Relaxed structures from a DFT study of these cases:
- the etch reaction CaO(s) + 2 H(Me2amd)(g) → Ca(Me2amd)2(g) + H2O(g) (Me2amd = N,N'-dimethylacetamidinate) of bulk CaO (Fm-3m)
- the reaction Ca* + 2 H(Me2amd)(g) → Ca vacancy holding 2 H + Ca(Me2amd)2(g) (Me2amd = N,N'-dimethylacetamidinate) at a top Ca atom (originally bonded to 5 O) on bare CaO(100)
- a top Ca atom (originally bonded to 5 O) carrying 1 Me2amd (the surface has 1 H on its O atoms; Me2amd = N,N'-dimethylacetamidinate) on bare CaO(100)
- a top Ca atom (originally bonded to 5 O) carrying 2 Me2amd (the surface has 2 H on its O atoms; Me2amd = N,N'-dimethylacetamidinate) on bare CaO(100)
- the reaction Ca(Me2amd)* + H(Me2amd)(g) → Ca(Me2amd)2* + H* (on O) (Me2amd = N,N'-dimethylacetamidinate) at a top Ca atom (originally bonded to 5 O) on bare CaO(100)
- the reaction Ca(Me2amd)2* + 2 H* (on O) → Ca vacancy holding 2 H + Ca(Me2amd)2(g) (Me2amd = N,N'-dimethylacetamidinate) at a top Ca atom (originally bonded to 5 O) on bare CaO(100)

They can include metastable forms and reference structures, such as a clean host or a free molecule. Learned potentials proposed many of the starting structures, and made any amorphous part.

A slab (C4Ca48H10N2O48), relaxed in r2SCAN+rVV10 with the first 24 atoms held:
112
Lattice="12.1866 0 0 4.6871 11.2492 0 0 0 27.5" pbc="T T F"
O 0 0.001 6.023
Ca 9.844 0.47 6
O 7.499 0.938 6.024
Ca 5.157 1.407 6
O 2.812 1.876 6.024
Ca 12.656 2.345 6
O 10.311 2.813 6.023
Ca 7.969 3.282 6
O 5.623 3.75 6.023
Ca 3.282 4.218 6.001
O 13.123 4.688 6.023
Ca 10.781 5.157 6.001
O 8.436 5.625 6.024
Ca 6.093 6.094 6
O 3.749 6.563 6.024
Ca 13.593 7.032 6
O 11.249 7.5 6.023
Ca 8.906 7.969 6
O 6.562 8.437 6.024
Ca 4.219 8.906 6.001
O 14.061 9.375 6.024
Ca 11.718 9.844 6
O 9.374 10.313 6.023
Ca 7.031 10.781 6
O 9.842 0.472 8.348
O 10.78 5.155 8.343
O 6.094 6.092 8.346
O 13.592 7.032 8.346
O 8.905 7.969 8.349
O 4.219 8.907 8.347
O 11.717 9.845 8.349
O 7.031 10.782 8.348
Ca 12.186 0.002 8.363
Ca 7.5 0.936 8.365
O 5.158 1.409 8.353
Ca 2.813 1.875 8.364
O 12.655 2.344 8.351
Ca 10.315 2.814 8.365
O 7.967 3.279 8.364
Ca 5.624 3.752 8.366
O 3.284 4.218 8.35
Ca 13.121 4.689 8.363
Ca 8.438 5.628 8.365
Ca 3.752 6.563 8.363
Ca 11.247 7.496 8.362
Ca 6.563 8.436 8.363
Ca 14.062 9.377 8.363
Ca 9.373 10.312 8.364
Ca 7.982 3.291 10.738
Ca 3.275 4.223 10.745
Ca 13.589 7.029 10.744
Ca 4.218 8.906 10.742
Ca 11.714 9.832 10.741
Ca 7.032 10.782 10.748
O 0.003 0.002 10.766
Ca 9.846 0.482 10.763
O 7.498 0.942 10.784
Ca 5.158 1.411 10.763
O 2.814 1.877 10.77
Ca 12.651 2.349 10.755
O 10.303 2.814 10.78
O 5.633 3.748 10.79
O 13.131 4.686 10.762
Ca 10.767 5.151 10.767
O 8.432 5.612 10.768
Ca 6.107 6.093 10.762
O 3.746 6.564 10.76
O 11.248 7.504 10.762
Ca 8.904 7.957 10.757
O 6.562 8.442 10.764
O 14.06 9.373 10.761
O 9.375 10.314 10.768
O 9.838 0.453 13.08
Ca 7.486 0.839 13.119
O 5.163 1.412 13.105
Ca 2.805 1.867 13.12
O 12.675 2.339 13.098
O 7.898 3.248 13.091
Ca 5.541 3.79 13.136
O 3.274 4.224 13.091
Ca 13.132 4.706 13.115
O 10.811 5.167 13.057
O 6.065 6.109 13.073
Ca 3.747 6.582 13.109
O 13.597 7.037 13.085
Ca 11.257 7.494 13.119
O 8.905 7.993 13.09
Ca 6.551 8.442 13.112
O 4.218 8.912 13.084
Ca 14.072 9.363 13.105
O 11.716 9.834 13.087
Ca 9.358 10.304 13.118
O 7.027 10.782 13.087
Ca 4.689 11.238 13.113
Ca 10.418 2.82 13.23
Ca 8.457 5.707 13.256
H 8.197 3.197 14.035
H 9.988 1.021 15.48
N 9.273 2.968 15.498
N 8.267 5.028 15.598
H 7.158 6.774 15.695
C 9.787 1.81 16.212
C 8.807 3.995 16.222
C 7.684 6.099 16.378
H 10.727 2.008 16.75
H 9.084 1.394 16.949
H 8.425 6.706 16.92
H 6.938 5.761 17.111
C 8.884 3.94 17.733
H 8.087 3.307 18.134
H 9.827 3.503 18.06
H 8.784 4.924 18.184

A slab (C4Ca48H10N2O48), relaxed in r2SCAN+rVV10 with the first 24 atoms held:
112
Lattice="12.1866 0 0 4.6871 11.2492 0 0 0 27.5" pbc="T T F"
O 0 0.001 6.023
Ca 9.844 0.47 6
O 7.499 0.938 6.024
Ca 5.157 1.407 6
O 2.812 1.876 6.024
Ca 12.656 2.345 6
O 10.311 2.813 6.023
Ca 7.969 3.282 6
O 5.623 3.75 6.023
Ca 3.282 4.218 6.001
O 13.123 4.688 6.023
Ca 10.781 5.157 6.001
O 8.436 5.625 6.024
Ca 6.093 6.094 6
O 3.749 6.563 6.024
Ca 13.593 7.032 6
O 11.249 7.5 6.023
Ca 8.906 7.969 6
O 6.562 8.437 6.024
Ca 4.219 8.906 6.001
O 14.061 9.375 6.024
Ca 11.718 9.844 6
O 9.374 10.313 6.023
Ca 7.031 10.781 6
O 9.844 0.471 8.347
O 5.155 1.408 8.349
O 12.656 2.345 8.348
O 7.967 3.284 8.348
O 8.905 7.967 8.343
O 4.219 8.904 8.347
O 11.717 9.844 8.346
O 7.03 10.781 8.349
Ca 0.001 -0.001 8.363
Ca 7.5 0.94 8.363
Ca 2.811 1.875 8.365
Ca 10.311 2.815 8.363
Ca 5.625 3.748 8.365
O 3.283 4.221 8.353
Ca 13.124 4.688 8.364
O 10.78 5.157 8.351
Ca 8.44 5.626 8.365
O 6.092 6.092 8.364
Ca 3.749 6.564 8.366
O 13.596 7.03 8.35
Ca 11.246 7.501 8.363
Ca 6.563 8.44 8.365
Ca 14.063 9.376 8.363
Ca 9.373 10.308 8.362
Ca 9.843 0.47 10.742
Ca 5.152 1.395 10.741
Ca 12.657 2.345 10.748
Ca 6.107 6.103 10.738
Ca 13.587 7.035 10.745
Ca 11.714 9.842 10.744
O 12.187 0.005 10.764
O 7.498 0.936 10.761
O 2.813 1.877 10.768
O 10.314 2.815 10.766
Ca 7.971 3.295 10.763
O 5.623 3.754 10.784
Ca 3.283 4.223 10.763
O 13.126 4.69 10.77
Ca 10.776 5.161 10.755
O 8.428 5.626 10.78
O 3.758 6.56 10.79
O 11.256 7.498 10.762
Ca 8.892 7.963 10.766
O 6.557 8.424 10.769
Ca 4.232 8.905 10.762
O 14.058 9.377 10.761
O 9.373 10.317 10.762
Ca 7.029 10.77 10.757
Ca 12.176 0.005 13.112
O 9.842 0.475 13.084
Ca 7.51 0.927 13.105
O 5.155 1.397 13.087
Ca 2.796 1.868 13.118
O 12.652 2.345 13.088
Ca 10.313 2.801 13.112
O 7.963 3.265 13.08
Ca 5.612 3.651 13.119
O 3.288 4.224 13.105
Ca 13.117 4.679 13.12
O 10.8 5.151 13.098
O 6.023 6.062 13.091
Ca 3.666 6.602 13.136
O 13.586 7.036 13.09
Ca 11.258 7.518 13.115
O 8.937 7.979 13.057
O 4.19 8.92 13.073
Ca 14.058 9.394 13.109
O 11.723 9.849 13.085
Ca 9.382 10.306 13.119
O 7.03 10.805 13.09
Ca 8.543 5.633 13.231
Ca 6.582 8.52 13.255
H 6.32 6.008 14.035
H 8.099 3.821 15.48
N 7.397 5.773 15.499
N 6.407 7.841 15.598
H 5.325 9.605 15.695
C 7.902 4.612 16.212
C 6.939 6.805 16.222
C 5.839 8.92 16.378
H 8.842 4.801 16.752
H 7.194 4.2 16.947
H 6.588 9.515 16.922
H 5.086 8.594 17.11
C 7.019 6.747 17.733
H 6.229 6.106 18.134
H 7.966 6.317 18.057
H 6.912 7.728 18.188

A slab (C4Ca48H10N2O48), relaxed in r2SCAN+rVV10 with the first 24 atoms held:
112
Lattice="12.1866 0 0 4.6871 11.2492 0 0 0 27.5" pbc="T T F"
O 0 0.001 6.023
Ca 9.844 0.47 6
O 7.499 0.938 6.024
Ca 5.157 1.407 6
O 2.812 1.876 6.024
Ca 12.656 2.345 6
O 10.311 2.813 6.023
Ca 7.969 3.282 6
O 5.623 3.75 6.023
Ca 3.282 4.218 6.001
O 13.123 4.688 6.023
Ca 10.781 5.157 6.001
O 8.436 5.625 6.024
Ca 6.093 6.094 6
O 3.749 6.563 6.024
Ca 13.593 7.032 6
O 11.249 7.5 6.023
Ca 8.906 7.969 6
O 6.562 8.437 6.024
Ca 4.219 8.906 6.001
O 14.061 9.375 6.024
Ca 11.718 9.844 6
O 9.374 10.313 6.023
Ca 7.031 10.781 6
O 9.844 0.47 8.347
O 12.656 2.344 8.348
O 7.966 3.283 8.347
O 10.78 5.156 8.349
O 13.594 7.03 8.349
O 8.904 7.969 8.343
O 4.22 8.904 8.349
O 11.718 9.843 8.346
Ca 0.001 -0.001 8.363
Ca 7.5 0.94 8.363
O 5.156 1.41 8.35
Ca 2.812 1.876 8.364
Ca 10.311 2.815 8.363
Ca 5.626 3.749 8.366
O 3.284 4.22 8.354
Ca 13.124 4.687 8.365
Ca 8.439 5.626 8.365
O 6.09 6.094 8.364
Ca 3.748 6.564 8.366
Ca 11.244 7.5 8.362
Ca 6.564 8.44 8.365
Ca 14.063 9.375 8.363
Ca 9.374 10.309 8.363
O 7.031 10.781 8.351
Ca 9.843 0.47 10.742
Ca 5.157 1.4 10.745
Ca 12.656 2.345 10.748
Ca 6.107 6.104 10.738
Ca 13.581 7.032 10.741
Ca 11.714 9.841 10.744
O 0.003 0.002 10.766
O 7.499 0.934 10.76
O 2.815 1.876 10.77
O 10.316 2.812 10.764
Ca 7.972 3.295 10.762
O 5.626 3.759 10.791
Ca 3.286 4.22 10.764
O 13.126 4.688 10.768
Ca 10.769 5.159 10.757
O 8.422 5.626 10.768
O 3.752 6.56 10.785
O 11.253 7.498 10.762
Ca 8.895 7.958 10.766
O 6.56 8.429 10.779
Ca 4.231 8.904 10.763
O 14.059 9.374 10.761
O 9.375 10.32 10.763
Ca 7.033 10.776 10.755
Ca 12.176 0.008 13.112
O 9.847 0.466 13.084
Ca 7.516 0.928 13.109
O 5.157 1.398 13.091
Ca 2.802 1.872 13.12
O 12.655 2.341 13.088
Ca 10.312 2.801 13.112
O 7.97 3.25 13.072
Ca 5.629 3.658 13.138
O 3.288 4.224 13.105
Ca 13.111 4.676 13.117
O 10.802 5.147 13.09
O 6.034 6.043 13.093
Ca 3.654 6.589 13.12
O 13.583 7.034 13.087
Ca 11.246 7.509 13.118
O 8.927 7.992 13.057
O 4.202 8.908 13.08
Ca 14.054 9.389 13.104
O 11.725 9.845 13.085
Ca 9.394 10.313 13.117
O 7.032 10.801 13.098
Ca 6.609 8.534 13.23
Ca 8.519 5.612 13.257
H 6.101 6.345 14.035
N 6.306 7.416 15.496
H 4.792 8.834 15.479
N 7.816 5.693 15.599
H 9.005 3.999 15.688
C 7.076 6.592 16.222
C 5.442 8.341 16.21
C 8.586 4.743 16.374
H 5.991 9.129 16.749
H 9.433 5.192 16.915
H 4.785 7.855 16.947
H 7.99 4.18 17.107
C 7.058 6.702 17.731
H 7.134 7.745 18.041
H 6.111 6.327 18.131
H 7.864 6.144 18.198

A slab (C8Ca48H20N4O48), relaxed in r2SCAN+rVV10 with the first 24 atoms held:
128
Lattice="12.1866 0 0 4.6871 11.2492 0 0 0 27.5" pbc="T T F"
O 0 0.001 6.023
Ca 9.844 0.47 6
O 7.499 0.938 6.024
Ca 5.157 1.407 6
O 2.812 1.876 6.024
Ca 12.656 2.345 6
O 10.311 2.813 6.023
Ca 7.969 3.282 6
O 5.623 3.75 6.023
Ca 3.282 4.218 6.001
O 13.123 4.688 6.023
Ca 10.781 5.157 6.001
O 8.436 5.625 6.024
Ca 6.093 6.094 6
O 3.749 6.563 6.024
Ca 13.593 7.032 6
O 11.249 7.5 6.023
Ca 8.906 7.969 6
O 6.562 8.437 6.024
Ca 4.219 8.906 6.001
O 14.061 9.375 6.024
Ca 11.718 9.844 6
O 9.374 10.313 6.023
Ca 7.031 10.781 6
O 9.843 0.465 8.347
O 12.657 2.34 8.344
O 7.965 3.281 8.347
O 3.291 4.219 8.346
O 10.785 5.159 8.315
Ca 12.184 0.002 8.363
Ca 7.504 0.942 8.371
O 5.156 1.406 8.355
Ca 2.811 1.876 8.362
Ca 10.307 2.812 8.359
Ca 5.634 3.753 8.366
Ca 13.126 4.687 8.356
Ca 8.437 5.622 8.357
O 6.089 6.098 8.366
Ca 3.751 6.562 8.369
O 13.592 7.035 8.352
Ca 11.244 7.503 8.363
O 8.901 7.974 8.37
Ca 6.563 8.437 8.371
O 4.219 8.905 8.355
Ca 14.056 9.378 8.365
O 11.714 9.844 8.353
Ca 9.376 10.306 8.37
O 7.032 10.777 8.354
Ca 5.168 1.413 10.732
Ca 12.642 2.354 10.74
O 10.312 2.798 10.747
Ca 3.285 4.223 10.743
O 13.155 4.682 10.735
Ca 10.759 5.157 10.707
O 8.427 5.643 10.718
Ca 13.563 7.027 10.742
Ca 4.204 8.907 10.748
Ca 9.837 0.488 10.752
O 7.495 0.938 10.775
O 2.82 1.874 10.764
Ca 7.999 3.324 10.789
O 5.63 3.759 10.788
Ca 6.138 6.093 10.765
O 3.755 6.566 10.788
O 11.231 7.513 10.777
Ca 8.9 7.923 10.776
O 6.564 8.43 10.807
O 14.053 9.373 10.772
Ca 11.711 9.825 10.771
O 9.37 10.302 10.799
Ca 7.03 10.781 10.751
O 4.686 11.248 10.769
O 10.885 5.124 12.888
Ca 12.156 0.035 13.108
O 9.844 0.47 13.097
Ca 7.533 0.948 13.114
O 5.156 1.413 13.09
Ca 2.792 1.885 13.103
O 12.671 2.329 13.085
O 7.943 3.267 13.103
Ca 5.612 3.675 13.109
O 3.293 4.22 13.091
Ca 13.112 4.658 13.094
O 5.988 6.119 13.133
Ca 3.638 6.572 13.109
O 13.592 7.03 13.095
O 4.181 8.919 13.093
Ca 14.042 9.396 13.117
O 11.702 9.848 13.115
Ca 9.412 10.408 13.11
O 7.035 10.801 13.089
Ca 10.356 2.838 13.208
Ca 11.321 7.399 13.235
O 8.919 7.985 13.184
Ca 6.444 8.554 13.185
Ca 8.741 5.409 13.637
H 6.329 6.05 14.072
H 8.611 7.966 14.118
N 9.993 4.132 15.472
N 10.379 6.405 15.46
N 7.246 8.121 15.523
H 7.335 10.195 15.525
H 9.417 2.132 15.592
H 7.009 3.767 15.602
N 7.089 5.839 15.57
H 10.472 8.487 15.592
C 10.344 5.243 16.119
C 9.87 2.904 16.229
C 7.08 6.999 16.219
C 10.59 7.608 16.24
C 6.811 4.607 16.279
C 7.288 9.377 16.251
H 10.835 2.497 16.571
H 5.77 4.529 16.632
H 11.598 7.687 16.677
H 8.162 9.466 16.915
H 6.399 9.558 16.873
H 9.222 2.976 17.114
H 7.461 4.435 17.146
H 9.872 7.743 17.061
C 10.632 5.205 17.607
C 6.878 7.074 17.715
H 11 4.232 17.925
H 11.358 5.962 17.896
H 5.958 7.618 17.942
H 9.714 5.408 18.171
H 6.819 6.097 18.186
H 7.691 7.637 18.18

A slab (C8Ca48H20N4O48), relaxed in r2SCAN+rVV10 with the first 24 atoms held:
128
Lattice="12.1866 0 0 4.6871 11.2492 0 0 0 27.5" pbc="T T F"
O 0 0.001 6.023
Ca 9.844 0.47 6
O 7.499 0.938 6.024
Ca 5.157 1.407 6
O 2.812 1.876 6.024
Ca 12.656 2.345 6
O 10.311 2.813 6.023
Ca 7.969 3.282 6
O 5.623 3.75 6.023
Ca 3.282 4.218 6.001
O 13.123 4.688 6.023
Ca 10.781 5.157 6.001
O 8.436 5.625 6.024
Ca 6.093 6.094 6
O 3.749 6.563 6.024
Ca 13.593 7.032 6
O 11.249 7.5 6.023
Ca 8.906 7.969 6
O 6.562 8.437 6.024
Ca 4.219 8.906 6.001
O 14.061 9.375 6.024
Ca 11.718 9.844 6
O 9.374 10.313 6.023
Ca 7.031 10.781 6
O 9.843 0.465 8.347
O 12.658 2.34 8.344
O 7.965 3.281 8.347
O 3.291 4.219 8.346
O 10.785 5.159 8.314
Ca 12.184 0.002 8.363
Ca 7.503 0.942 8.371
O 5.156 1.406 8.355
Ca 2.811 1.876 8.362
Ca 10.307 2.812 8.359
Ca 5.634 3.753 8.366
Ca 13.126 4.687 8.355
Ca 8.437 5.623 8.357
O 6.089 6.098 8.366
Ca 3.751 6.562 8.369
O 13.592 7.035 8.352
Ca 11.244 7.503 8.363
O 8.901 7.974 8.37
Ca 6.563 8.437 8.371
O 4.219 8.905 8.355
Ca 14.056 9.378 8.365
O 11.714 9.844 8.353
Ca 9.376 10.307 8.37
O 7.032 10.777 8.354
Ca 5.168 1.413 10.733
Ca 12.642 2.354 10.739
O 10.313 2.797 10.747
Ca 3.285 4.223 10.742
O 13.156 4.682 10.735
Ca 10.759 5.157 10.706
O 8.427 5.643 10.718
Ca 13.563 7.027 10.742
Ca 4.204 8.907 10.748
Ca 9.837 0.488 10.752
O 7.495 0.938 10.775
O 2.82 1.874 10.764
Ca 7.999 3.323 10.789
O 5.629 3.759 10.788
Ca 6.138 6.092 10.765
O 3.755 6.566 10.787
O 11.231 7.513 10.777
Ca 8.901 7.923 10.776
O 6.564 8.429 10.807
O 14.053 9.373 10.772
Ca 11.711 9.825 10.771
O 9.37 10.302 10.799
Ca 7.03 10.781 10.752
O 4.686 11.247 10.769
O 10.886 5.124 12.887
Ca 12.157 0.035 13.108
O 9.844 0.469 13.096
Ca 7.534 0.948 13.114
O 5.156 1.413 13.091
Ca 2.792 1.886 13.104
O 12.671 2.329 13.085
O 7.943 3.266 13.103
Ca 5.612 3.676 13.11
O 3.292 4.22 13.091
Ca 13.112 4.657 13.094
O 5.986 6.119 13.133
Ca 3.637 6.573 13.108
O 13.591 7.031 13.095
O 4.181 8.919 13.093
Ca 14.041 9.396 13.117
O 11.702 9.848 13.115
Ca 9.412 10.408 13.111
O 7.035 10.8 13.09
Ca 10.357 2.838 13.206
Ca 11.321 7.399 13.236
O 8.919 7.985 13.184
Ca 6.444 8.553 13.186
Ca 8.743 5.408 13.635
H 6.331 6.048 14.071
H 8.61 7.964 14.118
N 10 4.13 15.468
N 10.383 6.403 15.459
N 7.244 8.114 15.523
H 7.322 10.189 15.528
H 9.429 2.128 15.588
H 7.03 3.759 15.595
N 7.097 5.831 15.567
H 10.471 8.486 15.593
C 10.349 5.241 16.116
C 9.881 2.901 16.225
C 7.082 6.99 16.218
C 10.588 7.607 16.241
C 6.82 4.596 16.272
C 7.278 9.369 16.253
H 10.848 2.496 16.565
H 5.776 4.511 16.613
H 11.594 7.688 16.683
H 6.389 9.544 16.875
H 8.153 9.463 16.916
H 9.234 2.971 17.111
H 7.461 4.427 17.146
H 9.866 7.74 17.059
C 10.636 5.201 17.604
C 6.876 7.062 17.714
H 11.017 4.232 17.919
H 11.352 5.965 17.898
H 5.941 7.581 17.939
H 9.715 5.389 18.168
H 6.841 6.085 18.185
H 7.672 7.646 18.18

A slab (C8Ca48H20N4O48), relaxed in r2SCAN+rVV10 with the first 24 atoms held:
128
Lattice="12.1866 0 0 4.6871 11.2492 0 0 0 27.5" pbc="T T F"
O 0 0.001 6.023
Ca 9.844 0.47 6
O 7.499 0.938 6.024
Ca 5.157 1.407 6
O 2.812 1.876 6.024
Ca 12.656 2.345 6
O 10.311 2.813 6.023
Ca 7.969 3.282 6
O 5.623 3.75 6.023
Ca 3.282 4.218 6.001
O 13.123 4.688 6.023
Ca 10.781 5.157 6.001
O 8.436 5.625 6.024
Ca 6.093 6.094 6
O 3.749 6.563 6.024
Ca 13.593 7.032 6
O 11.249 7.5 6.023
Ca 8.906 7.969 6
O 6.562 8.437 6.024
Ca 4.219 8.906 6.001
O 14.061 9.375 6.024
Ca 11.718 9.844 6
O 9.374 10.313 6.023
Ca 7.031 10.781 6
O 9.843 0.473 8.348
O 10.779 5.152 8.341
O 13.594 7.03 8.349
O 8.9 7.966 8.328
O 4.218 8.904 8.343
O 11.721 9.85 8.335
O 7.031 10.783 8.348
Ca 0.003 -0.001 8.362
Ca 7.498 0.941 8.369
O 5.158 1.412 8.354
Ca 2.818 1.873 8.363
O 12.656 2.344 8.351
Ca 10.311 2.818 8.368
O 7.966 3.286 8.376
Ca 5.624 3.746 8.373
O 3.286 4.218 8.354
Ca 13.12 4.692 8.364
Ca 8.442 5.628 8.366
O 6.092 6.089 8.369
Ca 3.746 6.562 8.37
Ca 11.246 7.499 8.357
Ca 6.564 8.438 8.361
Ca 14.059 9.374 8.358
Ca 9.376 10.31 8.361
Ca 9.839 0.468 10.738
Ca 12.665 2.345 10.736
Ca 3.275 4.221 10.75
O 11.248 7.502 10.74
Ca 8.92 7.959 10.743
Ca 4.215 8.903 10.734
O 14.072 9.374 10.748
Ca 11.697 9.817 10.734
O 9.378 10.314 10.75
Ca 7.059 10.775 10.749
O 0.003 0.002 10.766
O 7.508 0.974 10.786
Ca 5.158 1.379 10.773
O 2.815 1.873 10.772
O 10.298 2.804 10.782
Ca 7.969 3.319 10.766
O 5.637 3.756 10.815
O 13.132 4.685 10.761
Ca 10.769 5.186 10.768
O 8.427 5.609 10.782
Ca 6.124 6.089 10.754
O 3.751 6.558 10.788
Ca 13.547 7.04 10.756
O 6.538 8.435 10.758
O 10.824 5.075 13.037
O 8.809 7.989 12.967
O 11.795 9.879 12.996
O 9.848 0.48 13.088
Ca 7.496 0.837 13.1
O 5.163 1.391 13.109
Ca 2.788 1.833 13.117
O 12.671 2.323 13.087
Ca 10.418 2.781 13.099
O 3.251 4.221 13.095
Ca 13.109 4.697 13.114
O 5.986 6.11 13.115
Ca 3.638 6.599 13.106
O 13.58 7.048 13.108
Ca 6.565 8.531 13.085
O 4.214 8.902 13.084
Ca 14.066 9.388 13.089
O 7.019 10.784 13.097
Ca 4.682 11.237 13.105
O 8.035 3.287 13.248
Ca 5.465 3.686 13.186
Ca 11.255 7.587 13.349
Ca 9.409 10.218 13.264
Ca 8.698 5.8 13.42
H 6.337 6.045 14.053
H 7.661 3.419 14.153
N 10.289 9.07 15.446
H 10.653 11.118 15.364
N 6.406 3.81 15.518
H 10.443 4.721 15.54
N 7.17 5.965 15.501
N 10.288 6.779 15.488
H 7.798 7.949 15.466
H 5.53 1.933 15.552
C 7.289 7.259 16.148
C 10.421 7.939 16.132
C 10.668 10.301 16.098
C 6.677 4.933 16.179
C 10.436 5.558 16.246
C 5.889 2.678 16.267
H 6.314 7.686 16.434
H 11.685 10.298 16.522
H 11.374 5.491 16.819
H 6.648 2.189 16.897
H 5.044 2.93 16.922
H 9.986 10.616 16.903
H 9.612 5.378 16.956
H 7.915 7.252 17.049
C 10.76 7.964 17.611
C 6.404 5.018 17.663
H 5.327 5.062 17.847
H 11.842 7.885 17.758
H 6.857 5.893 18.119
H 10.306 7.124 18.135
H 10.433 8.886 18.087
H 6.772 4.127 18.172

A slab (C8Ca48H20N4O48), relaxed in r2SCAN+rVV10 with the first 24 atoms held:
128
Lattice="12.1866 0 0 4.6871 11.2492 0 0 0 27.5" pbc="T T F"
O 0 0.001 6.023
Ca 9.844 0.47 6
O 7.499 0.938 6.024
Ca 5.157 1.407 6
O 2.812 1.876 6.024
Ca 12.656 2.345 6
O 10.311 2.813 6.023
Ca 7.969 3.282 6
O 5.623 3.75 6.023
Ca 3.282 4.218 6.001
O 13.123 4.688 6.023
Ca 10.781 5.157 6.001
O 8.436 5.625 6.024
Ca 6.093 6.094 6
O 3.749 6.563 6.024
Ca 13.593 7.032 6
O 11.249 7.5 6.023
Ca 8.906 7.969 6
O 6.562 8.437 6.024
Ca 4.219 8.906 6.001
O 14.061 9.375 6.024
Ca 11.718 9.844 6
O 9.374 10.313 6.023
Ca 7.031 10.781 6
O 9.841 0.474 8.349
O 12.654 2.34 8.347
O 3.288 4.217 8.348
O 10.772 5.153 8.334
O 13.6 7.034 8.33
O 8.9 7.968 8.347
O 11.718 9.85 8.345
Ca 12.184 0.002 8.366
Ca 7.501 0.935 8.368
O 5.157 1.409 8.353
Ca 2.809 1.878 8.362
Ca 10.316 2.816 8.365
O 7.965 3.286 8.372
Ca 5.619 3.749 8.368
Ca 13.121 4.69 8.357
Ca 8.445 5.63 8.368
O 6.096 6.09 8.371
Ca 3.747 6.562 8.366
Ca 11.249 7.498 8.356
Ca 6.565 8.438 8.368
O 4.223 8.904 8.352
Ca 14.062 9.375 8.362
Ca 9.376 10.307 8.363
O 7.031 10.779 8.351
Ca 5.151 1.393 10.744
Ca 7.98 3.302 10.747
O 13.126 4.684 10.723
Ca 6.106 6.091 10.746
Ca 13.563 7.019 10.735
O 11.249 7.504 10.722
Ca 11.717 9.807 10.75
Ca 7.029 10.785 10.741
Ca 9.844 0.472 10.751
O 7.499 0.954 10.786
O 2.811 1.872 10.769
Ca 12.66 2.37 10.754
O 10.298 2.809 10.78
O 5.631 3.751 10.807
Ca 3.239 4.229 10.759
Ca 10.803 5.175 10.758
O 8.417 5.621 10.807
O 3.774 6.555 10.779
Ca 8.934 7.958 10.769
O 6.56 8.427 10.791
Ca 4.213 8.899 10.754
O 14.068 9.388 10.757
O 9.373 10.317 10.764
O 4.687 11.247 10.77
O 10.772 5.125 13.013
O 13.631 7.075 12.99
O 9.837 0.482 13.097
Ca 7.494 0.836 13.107
O 5.149 1.395 13.094
Ca 2.766 1.863 13.119
O 12.654 2.315 13.088
Ca 10.421 2.813 13.127
O 7.903 3.219 13.141
Ca 5.489 3.66 13.111
O 3.286 4.207 13.089
O 6.017 6.064 13.144
Ca 3.634 6.581 13.117
O 8.896 8.01 13.081
Ca 6.583 8.534 13.124
O 4.234 8.897 13.104
Ca 14.062 9.365 13.115
O 11.726 9.856 13.076
Ca 9.385 10.301 13.115
O 7.024 10.785 13.087
Ca 16.857 11.245 13.115
Ca 13.096 4.738 13.316
Ca 8.621 5.746 13.263
Ca 11.332 7.492 13.307
H 8.029 3.56 14.079
H 6.374 6.029 14.082
N 8.572 4.327 15.476
N 7.295 6.209 15.498
H 9.599 2.516 15.596
H 5.971 7.812 15.6
N 12.884 5.212 15.687
N 11.692 7.186 15.687
H 10.762 9.041 15.688
H 1.809 3.458 15.761
H 10.63 3.952 15.867
C 9.631 3.521 16.046
H 7.641 8.247 16.029
C 8.196 5.438 16.102
C 6.88 7.453 16.105
C 12.371 6.25 16.344
C 11.233 8.356 16.403
C 13.558 4.187 16.454
H 12.038 8.932 16.887
H 9.535 3.347 17.124
H 12.888 3.614 17.117
H 2.198 4.554 17.081
H 6.598 7.372 17.161
H 10.477 8.151 17.177
H 9.909 5.813 17.313
C 8.823 5.801 17.424
C 12.576 6.339 17.846
H 8.506 6.773 17.79
H 13.632 6.515 18.076
H 8.579 5.051 18.18
H 12.311 5.395 18.327
H 11.997 7.133 18.308
